Relaxed surfaces of Zr2Fe (I4/mcm)

Miller indices refer to the conventional cell with roughly a = 6.2 Å, c = 5.7 Å. A slab's termination, or an adsorbate's site, needn't be the most stable one. Unless it was free, the lattice is the bulk crystal's, which may come from another functional.

A (312) slab (14 Fe and 28 Zr atoms), relaxed in PBEsol:
42
Lattice="5.2011 0 0 0.9219 12.8938 0 0 0 26.2446" pbc="T T F"
Zr 1.939 10.333 7.582
Zr 4.188 12.793 8.22
Zr 4.605 8.304 8.618
Zr 1.904 6.205 8.658
Fe 4.431 2.066 9.238
Fe 2.021 8.531 9.154
Fe 5.487 10.695 9.174
Zr 1.968 2.492 9.553
Zr 4.487 4.672 9.738
Zr 1.305 12.825 10.118
Zr 3.283 10.541 10.271
Fe 0.495 6.74 10.532
Fe 2.912 0.287 10.594
Zr 3.249 7.192 11.222
Zr 0.756 9.28 11.38
Zr 4.217 2.461 11.772
Zr 1.756 4.601 11.793
Fe 4.383 5.012 12.253
Fe 2.253 11.534 12.342
Zr 4.899 11.953 12.732
Zr 1.655 1.265 12.811
Zr 5.686 7.093 13.434
Zr 3.363 9.299 13.513
Fe 0.809 9.718 13.902
Fe 2.958 3.346 13.992
Zr 0.383 3.758 14.452
Zr 3.123 5.897 14.473
Zr 2.306 11.972 14.865
Zr 4.092 1.166 15.023
Fe 1.644 1.618 15.712
Fe 4.428 8.071 15.65
Zr 4.979 10.712 15.973
Zr 1.757 8.427 16.126
Zr 2.854 3.686 16.507
Zr 5.372 5.866 16.692
Fe 2.91 6.292 17.007
Fe 2.776 10.557 17.071
Fe 1.04 12.721 17.09
Zr 2.735 0.054 17.627
Zr 0.235 2.153 17.587
Zr 4.074 8.459 18.025
Zr 1.122 10.919 18.663

A (211) slab (10 Fe and 20 Zr atoms), relaxed in PBEsol:
30
Lattice="5.2011 0 0 -0.6088 8.3459 0 0 0 26.1678" pbc="T T F"
Fe 2.217 5.235 7.792
Zr 0.387 0.95 7.872
Zr 3.107 2.883 8.112
Zr -0.393 5.493 8.086
Fe 0.55 3.201 8.669
Zr 2.334 7.687 8.688
Fe 4.251 1.274 9.852
Zr 2.015 5.093 10.191
Zr 1.761 1.589 10.569
Zr -0.372 7.262 10.651
Zr 4.602 3.669 11
Fe 2.246 7.605 11.186
Fe 0.763 5.595 12.499
Zr 4.199 1.142 12.679
Zr 3.408 5.893 13.007
Zr 1.793 3.256 13.161
Zr 1.003 8.008 13.488
Fe 4.438 3.554 13.668
Fe 2.955 1.544 14.982
Zr 0.599 5.48 15.168
Zr 0.372 1.887 15.517
Zr 3.44 7.56 15.599
Zr 3.186 4.056 15.976
Fe 0.95 7.875 16.315
Zr 2.867 1.462 17.48
Fe 4.651 5.948 17.499
Zr 0.393 3.657 18.082
Zr 2.094 6.266 18.056
Zr -0.387 8.2 18.296
Fe 2.984 3.915 18.376

A (310) slab (12 Fe and 24 Zr atoms), relaxed in PBEsol:
36
Lattice="5.6432 0 0 -2.8216 9.7697 0 0 0 25.6141" pbc="T T F"
Zr 0 0.035 7.642
Zr 2.822 5.921 7.672
Fe 1.534 1.857 8.06
Fe 4.109 1.857 8.06
Zr 0 4.029 8.125
Zr 0 7.302 8.364
Zr 2.822 3.437 9.542
Zr 2.822 0.245 9.635
Fe -1.4 5.673 9.563
Fe 1.4 5.673 9.563
Zr 2.822 8.012 10.141
Zr 0 1.496 10.2
Zr 0 4.36 11.458
Zr 0 7.55 11.462
Fe -1.417 9.7 11.921
Fe 1.417 9.7 11.921
Zr 2.822 5.458 12.137
Zr 2.822 2.178 12.3
Zr 0 1.73 13.314
Zr 2.822 8.219 13.477
Fe 1.417 3.978 13.693
Fe 4.227 3.978 13.693
Zr 0 6.127 14.152
Zr 0 9.317 14.156
Zr 2.822 2.412 15.414
Zr 2.822 5.665 15.473
Zr 0 3.663 15.979
Zr 0 0.471 16.072
Fe -1.4 8.005 16.051
Fe 1.4 8.005 16.051
Zr 0 6.375 17.251
Zr 0 9.649 17.489
Fe 1.287 2.05 17.554
Fe 4.356 2.05 17.554
Zr 2.822 7.756 17.942
Zr 2.822 3.873 17.972

A (413) slab (18 Fe and 36 Zr atoms), relaxed in PBEsol:
54
Lattice="5.2011 0 0 2.4526 17.671 0 0 0 26.1351" pbc="T T F"
Zr 3.47 15.414 7.534
Zr 3.309 0.224 7.97
Zr 6.124 13.468 8.709
Fe 4.526 2.565 8.875
Zr 3.417 11.356 8.94
Zr 4.611 5.041 9.039
Zr 2.033 2.905 9.109
Fe 7.024 15.898 9.101
Fe 3.542 13.724 9.233
Zr 0.408 0.426 9.877
Fe 5.856 7.236 9.926
Zr 5.975 9.844 10.123
Zr 3.359 7.666 10.174
Zr 4.813 15.825 10.195
Fe 2.949 0.816 10.285
Fe 1.988 12.028 10.715
Zr 1.802 5.182 11.18
Zr 4.271 3.1 11.336
Zr 4.768 12.549 11.397
Zr 2.28 14.636 11.381
Fe 4.332 5.642 11.517
Zr 3.246 10.032 12.166
Fe 3.805 16.994 12.189
Zr 1.695 1.976 12.443
Zr 5.708 7.85 12.372
Zr 6.446 17.427 12.533
Fe 5.889 10.449 12.571
Fe 2.982 4.171 13.473
Zr 4.877 14.864 13.512
Zr 1.974 12.645 13.602
Zr 3.163 6.77 13.673
Zr 5.625 4.588 13.879
Fe 2.317 15.297 13.856
Fe 4.538 8.978 14.528
Zr 4.103 2.072 14.648
Zr 4.599 11.521 14.708
Zr 3.842 17.656 14.664
Zr 1.867 9.439 14.865
Fe 1.682 2.593 15.329
Fe 5.921 13.805 15.76
Zr 6.51 16.467 15.85
Zr 2.895 4.776 15.922
Zr 5.512 6.954 15.871
Fe 3.015 7.384 16.119
Zr 3.261 14.194 16.168
Fe 0.128 0.896 16.812
Zr 1.636 11.715 16.935
Fe 4.299 16.393 16.943
Zr 4.259 9.58 17.005
Zr 5.453 3.265 17.105
Fe 4.344 12.056 17.169
Zr 2.747 1.153 17.336
Zr 5.561 14.396 18.075
Zr 2.652 16.878 18.51

A (431) slab (18 Fe and 36 Zr atoms), relaxed in PBEsol:
54
Lattice="5.2011 0 0 0.3131 17.1577 0 0 0 25.261" pbc="T T F"
Zr 4.53 10.968 7.327
Fe 3.275 13.079 7.734
Zr 3.37 5.143 7.83
Zr 0.717 3.397 8.194
Fe 1.633 11.464 8.16
Zr 0.486 13.594 8.193
Zr 0.849 6.753 8.618
Fe 5.18 9.179 8.864
Zr 0.46 0.226 9.006
Zr 2.579 9.298 9.191
Fe 3.569 6.869 9.326
Zr 3.321 15.575 9.301
Zr 3.208 2.172 9.764
Fe 2.051 4.616 9.793
Zr 2.988 12.688 10.092
Fe 0.619 2.296 10.317
Zr 0.335 11.139 10.463
Zr 4.734 4.769 10.633
Fe 4.32 0.01 10.927
Zr 0.618 14.69 11.084
Zr 5 8.184 11.228
Zr 2.358 6.547 11.638
Zr 1.858 0.145 11.736
Fe 3.226 14.885 11.651
Zr 2.702 10.067 12.275
Fe 1.701 12.555 12.361
Zr 2.049 3.631 12.513
Zr 4.683 1.999 12.748
Fe 5.343 10.233 12.9
Zr 4.343 12.72 12.986
Zr 4.874 5.485 13.525
Fe 3.819 7.903 13.61
Zr 4.687 16.241 13.623
Zr 2.045 14.604 14.033
Zr 1.226 8.097 14.177
Fe 2.412 5.62 14.334
Zr 1.997 0.861 14.628
Zr 1.509 11.648 14.798
Fe 0.912 3.333 14.944
Zr 4.057 10.1 15.169
Fe 4.681 1.014 15.468
Zr 3.523 3.458 15.497
Fe 3.476 15.918 15.935
Zr 3.724 7.213 15.96
Zr 4.466 13.49 16.07
Zr 1.071 5.404 16.255
Fe 1.865 13.609 16.397
Zr 0.995 16.035 16.643
Zr 0.814 2.233 17.067
Zr 1.358 9.193 17.068
Fe 0.21 11.323 17.101
Zr 3.362 0.487 17.431
Fe 3.77 9.708 17.527
Zr 2.515 11.82 17.934

A (312) slab (14 Fe and 28 Zr atoms), relaxed in PBEsol:
42
Lattice="5.2011 0 0 0.9219 12.8938 0 0 0 25.7885" pbc="T T F"
Zr 3.197 3.359 7.734
Zr 0.428 1.421 7.752
Fe 0.745 3.719 8.253
Fe 3.835 10.252 8.377
Zr 1.212 10.534 8.634
Zr 3.881 12.849 8.839
Zr 4.679 7.971 9.042
Zr 1.93 5.971 9.139
Fe 4.247 2.042 9.628
Fe 2.14 8.449 9.598
Zr 1.754 2.541 10.27
Zr 4.542 4.702 10.272
Zr 3.599 10.538 10.761
Zr 1.217 12.762 10.819
Fe 0.601 6.797 11.112
Fe 2.905 0.284 11.316
Zr 3.327 7.255 11.739
Zr 0.98 9.319 11.814
Zr 4.195 2.469 12.357
Zr 1.758 4.721 12.423
Fe 4.391 5.074 12.827
Fe 2.341 11.474 12.961
Zr 1.614 1.186 13.431
Zr 4.974 11.827 13.366
Zr 0.551 7.229 13.974
Zr 3.405 9.293 14.049
Fe 2.905 3.371 14.473
Fe 0.93 9.751 14.677
Zr 0.314 3.786 14.97
Zr 3.133 6.01 15.027
Zr 4.056 1.113 15.518
Zr 2.19 11.847 15.516
Fe 1.563 1.612 16.16
Fe 4.592 8.1 16.191
Zr 4.801 10.577 16.65
Zr 2.052 8.577 16.746
Zr 2.851 3.7 16.95
Zr 5.52 6.014 17.155
Fe 2.897 6.297 17.411
Fe 5.986 12.829 17.536
Zr 0.181 2.233 18.036
Zr 2.613 0.295 18.054

A (413) slab (18 Fe and 36 Zr atoms), relaxed in PBEsol:
54
Lattice="5.2011 0 0 2.4526 17.671 0 0 0 24.963" pbc="T T F"
Zr 3.556 15.287 7.536
Zr 4.737 8.398 7.797
Zr 1.985 6.502 7.907
Zr 3.297 0.184 8
Fe 2.262 8.791 8.268
Zr 6.17 13.319 8.713
Fe 4.491 2.411 8.826
Zr 3.398 11.162 8.916
Fe 7.048 15.787 9.038
Zr 2.021 2.864 9.107
Zr 4.542 5.142 9.114
Fe 3.613 13.651 9.235
Fe 5.791 7.25 9.81
Zr 0.437 0.312 9.875
Zr 6.011 9.94 10.206
Zr 4.884 15.773 10.183
Fe 2.974 0.763 10.363
Zr 3.264 7.794 10.371
Fe 2.056 12.06 10.804
Zr 1.834 5.178 11.154
Zr 4.287 3.021 11.261
Zr 4.817 12.598 11.431
Zr 2.351 14.667 11.358
Fe 4.432 5.641 11.584
Fe 3.901 16.963 12.267
Zr 3.267 10.119 12.383
Zr 1.707 1.892 12.452
Zr 5.633 7.892 12.51
Zr 6.526 17.336 12.58
Fe 5.892 10.491 12.696
Fe 2.909 4.143 13.379
Zr 4.976 14.857 13.532
Zr 2.241 12.788 13.605
Zr 3.054 6.763 13.702
Zr 5.507 4.606 13.809
Fe 2.536 15.395 14.159
Zr 4.077 1.99 14.592
Fe 4.367 9.021 14.6
Zr 4.909 11.682 14.78
Zr 3.782 17.514 14.757
Zr 1.702 9.472 15.088
Fe 1.55 2.533 15.153
Fe 6.18 13.803 15.728
Zr 2.799 4.642 15.849
Zr 5.32 6.92 15.856
Fe 2.745 11.668 15.925
Zr 6.395 16.293 16.047
Fe 2.849 7.373 16.136
Zr 3.623 14.135 16.25
Fe 5.079 0.993 16.695
Zr 4.043 9.6 16.963
Zr 5.356 3.282 17.056
Zr 2.604 1.386 17.166
Zr 6.237 12.168 17.427

A (413) slab (28 Fe and 56 Zr atoms), relaxed in PBEsol:
84
Lattice="5.2011 0 0 2.4526 17.671 0 0 0 30.8235" pbc="T T F"
Zr 3.544 15.227 7.538
Zr 4.772 8.433 7.772
Zr 2.02 6.525 7.885
Zr 3.289 0.17 7.993
Fe 2.299 8.822 8.251
Fe 4.472 2.408 8.8
Zr 6.186 13.295 8.766
Zr 3.42 11.162 8.917
Fe 7.054 15.772 9.031
Zr 1.99 2.848 9.067
Zr 4.568 5.134 9.098
Fe 3.63 13.634 9.277
Fe 5.825 7.254 9.757
Zr 0.394 0.311 9.893
Zr 6.054 9.949 10.205
Zr 4.87 15.772 10.173
Fe 2.921 0.788 10.343
Zr 3.317 7.799 10.35
Fe 2.077 12.08 10.886
Zr 1.868 5.182 11.133
Zr 4.257 3.014 11.244
Zr 2.334 14.662 11.402
Zr 4.791 12.56 11.456
Fe 4.467 5.651 11.556
Fe 3.809 16.954 12.229
Zr 3.282 10.091 12.366
Zr 1.668 1.887 12.48
Zr 5.716 7.878 12.472
Zr 6.425 17.37 12.578
Fe 5.894 10.508 12.766
Fe 2.937 4.105 13.33
Zr 4.846 14.867 13.553
Zr 3.15 6.717 13.685
Zr 1.99 12.698 13.667
Zr 5.569 4.552 13.769
Fe 2.281 15.35 13.997
Fe 4.403 8.928 14.517
Zr 3.993 2.056 14.664
Zr 3.587 17.544 14.776
Zr 4.626 11.554 14.865
Zr 1.832 9.38 14.967
Fe 1.404 2.51 15.069
Fe 5.937 13.756 15.755
Zr 5.508 6.885 15.856
Zr 2.715 4.712 15.959
Zr 6.206 16.393 16.047
Zr 3.348 14.209 16.16
Fe 2.937 7.338 16.306
Fe 5.059 0.916 16.826
Zr 4.19 9.548 17.139
Zr 1.772 11.713 17.055
Zr 5.35 3.568 17.157
Zr 2.495 1.398 17.271
Fe 4.403 12.16 17.494
Fe 1.446 5.758 18.057
Zr 3.369 16.567 18.246
Zr 5.673 14.379 18.344
Zr 1.624 8.387 18.352
Zr 4.059 6.175 18.458
Fe 5.984 16.982 18.595
Fe 2.873 10.615 19.267
Zr 5.007 1.604 19.421
Zr 2.55 3.705 19.368
Zr 3.084 13.251 19.579
Zr 5.473 11.083 19.69
Fe 5.264 4.186 19.937
Zr 4.024 8.467 20.474
Fe 4.419 15.478 20.481
Zr 1.286 6.317 20.619
Zr 2.471 0.494 20.65
Zr 6.946 15.954 20.931
Fe 1.516 9.011 21.067
Fe 3.711 2.631 21.547
Zr 2.772 11.131 21.726
Fe 0.287 0.494 21.792
Zr 5.351 13.418 21.756
Zr 3.92 5.103 21.907
Fe 2.869 13.858 22.023
Zr 1.154 2.97 22.058
Fe 5.041 7.443 22.573
Zr 4.052 16.096 22.83
Zr 5.321 9.74 22.938
Zr 2.569 7.832 23.052
Zr 3.797 1.038 23.285

A (101) slab (8 Fe and 16 Zr atoms), relaxed in PBEsol:
24
Lattice="5.2011 0 0 -1.5307 4.9707 0 0 0 30.1757" pbc="T T F"
Zr 0.69 1.99 7.561
Fe -0.697 4.493 7.956
Zr 1.803 4.867 8.126
Zr 3.429 2.644 9.571
Fe 0.892 3.163 9.772
Zr 1.001 0.585 10.198
Zr 2.052 4.749 11.658
Fe 2.331 2.146 11.956
Zr -0.307 2.668 12.283
Zr 1.248 0.459 13.743
Fe 3.835 1.003 14.034
Zr 2.541 3.359 14.359
Zr -0.088 2.511 15.817
Fe -1.383 4.867 16.142
Zr 2.735 0.44 16.433
Zr 2.76 3.202 17.893
Fe 0.122 3.723 18.22
Zr 0.4 1.121 18.518
Zr 2.982 0.314 19.978
Fe 1.56 2.706 20.403
Zr -0.976 3.225 20.605
Zr 0.65 1.003 22.049
Fe 3.15 1.377 22.219
Zr 1.763 3.879 22.615

A (110) slab (16 Fe and 32 Zr atoms), relaxed in PBEsol:
48
Lattice="5.2011 0 0 -0.9219 9.4812 0 0 0 32.4766" pbc="T T F"
Zr 0.562 0.269 7.823
Zr 3.108 2.101 7.823
Zr 0.457 3.531 9.008
Zr 2.291 8.32 9.008
Fe 4.436 1.185 9.615
Fe 2.974 3.513 9.676
Fe -0.226 8.338 9.676
Fe 1.374 5.926 9.799
Zr 3.975 5.926 10.119
Zr 1.835 1.185 10.449
Zr 1.614 4.407 11.825
Zr 1.134 7.445 11.825
Zr 4.232 2.724 11.896
Zr 3.718 9.128 11.896
Zr 3.975 5.926 13.37
Zr 1.835 1.185 13.482
Fe 1.374 5.926 14.038
Fe 4.436 1.185 14.083
Fe 2.918 3.565 14.061
Fe -0.169 8.287 14.061
Zr 0.307 3.573 14.674
Zr 2.441 8.279 14.674
Zr 2.662 5.077 16.217
Zr 0.086 6.775 16.217
Zr 0.522 0.336 16.26
Zr 3.148 2.034 16.26
Zr 0.302 3.538 17.803
Zr 2.447 8.313 17.803
Fe 4.436 1.185 18.438
Fe 2.892 3.546 18.416
Fe 1.374 5.926 18.394
Fe -0.144 8.305 18.416
Zr 3.975 5.926 18.994
Zr 1.835 1.185 19.107
Zr 1.578 4.387 20.581
Zr 1.17 7.464 20.581
Zr 4.196 2.704 20.652
Zr 3.754 9.147 20.652
Zr 3.975 5.926 22.027
Zr 1.835 1.185 22.357
Fe 4.436 1.185 22.678
Fe 2.836 3.597 22.801
Fe -0.088 8.254 22.801
Fe 1.374 5.926 22.861
Zr 0.152 3.58 23.469
Zr 2.597 8.272 23.469
Zr 2.702 5.01 24.653
Zr 0.047 6.842 24.653

A (213) slab (14 Fe and 28 Zr atoms), relaxed in PBEsol:
42
Lattice="5.2011 0 0 -1.5307 13.3201 0 0 0 25.1073" pbc="T T F"
Fe -0.59 12.897 7.702
Zr 3.341 0.33 7.79
Zr 0.669 10.756 7.932
Zr -0.256 6.334 7.998
Zr 3.258 3.524 8.288
Fe 0.641 4.139 8.42
Fe 0.688 8.396 9.09
Zr 3.337 8.892 9.111
Zr 0.958 1.645 9.264
Zr 2.154 6.078 9.638
Zr 3.475 11.947 9.711
Fe 0.951 12.591 9.793
Fe 2.319 3.619 10.611
Zr -0.306 4.275 10.733
Zr 1.017 10.228 10.91
Zr 3.601 1.322 11.011
Zr -0.312 7.353 11.28
Fe 2.347 7.964 11.368
Fe 2.343 12.289 12.143
Zr -0.3 12.899 12.269
Zr 3.578 9.993 12.536
Zr 2.545 5.517 12.571
Zr 1.221 2.612 12.838
Fe 3.78 3.222 12.965
Fe 3.776 7.546 13.739
Zr 1.234 8.157 13.828
Zr 4.053 0.868 14.096
Zr -0.095 5.283 14.197
Zr 1.227 11.235 14.374
Fe 3.803 11.892 14.496
Fe -0.029 2.919 15.315
Zr 2.648 3.563 15.396
Zr 3.969 9.433 15.469
Zr 1.494 0.545 15.843
Zr 2.786 6.619 15.996
Fe 0.234 7.114 16.017
Fe 0.281 11.371 16.688
Zr 2.865 11.987 16.819
Zr 1.178 9.177 17.109
Zr 0.253 4.755 17.176
Zr 4.312 1.86 17.318
Fe 1.512 2.614 17.405

A (314) slab (18 Fe and 36 Zr atoms), relaxed in PBEsol:
54
Lattice="5.2011 0 0 2.1396 18.1082 0 0 0 24.6448" pbc="T T F"
Zr 1.29 1.277 7.704
Fe 6.121 7.884 7.825
Zr 1.965 16.44 7.807
Zr 2.185 5.698 7.91
Zr 3.285 8.622 7.968
Fe 4.426 17.114 8.046
Zr 3.235 11.777 8.85
Zr 4.747 14.718 8.787
Fe 2.232 3.253 8.905
Zr 4.873 3.735 8.968
Fe 5.807 12.362 9.051
Zr 3.742 0.856 9.295
Zr 6.114 9.838 9.559
Zr 4.973 6.774 9.732
Fe 2.437 7.408 9.89
Fe 6.096 16.438 10.109
Zr 3.421 17.179 10.341
Zr 2.12 14.236 10.436
Zr 2.537 4.946 10.827
Zr 1.236 2.06 11.014
Fe 3.877 2.653 11.152
Zr 3.564 9.364 11.238
Fe 2.333 11.699 11.172
Zr 4.892 12.321 11.339
Zr 4.091 0.132 12.207
Fe 3.851 6.928 12.173
Zr 1.219 7.501 12.347
Zr 4.904 15.318 12.297
Zr 5.094 4.578 12.437
Fe 2.272 15.891 12.472
Zr 6.432 10.498 13.306
Zr 2.559 13.455 13.407
Fe 5.307 2.058 13.492
Fe 3.79 11.119 13.473
Zr 2.747 2.651 13.631
Zr 3.586 17.873 13.818
Zr 4.003 8.583 14.209
Zr 2.702 5.639 14.304
Fe 5.228 6.381 14.536
Fe 3.686 15.411 14.755
Zr 6.351 16.045 14.913
Zr 5.21 12.981 15.086
Zr 5.443 3.854 15.349
Fe 5.517 10.457 15.594
Zr 4.312 0.975 15.677
Fe 1.752 1.458 15.74
Zr 2.888 11.042 15.795
Zr 1.376 8.1 15.858
Fe 1.697 5.704 16.599
Zr 2.838 14.196 16.677
Zr 3.938 17.121 16.735
Zr 4.158 6.379 16.838
Fe 5.203 14.934 16.82
Zr 2.693 3.433 16.941
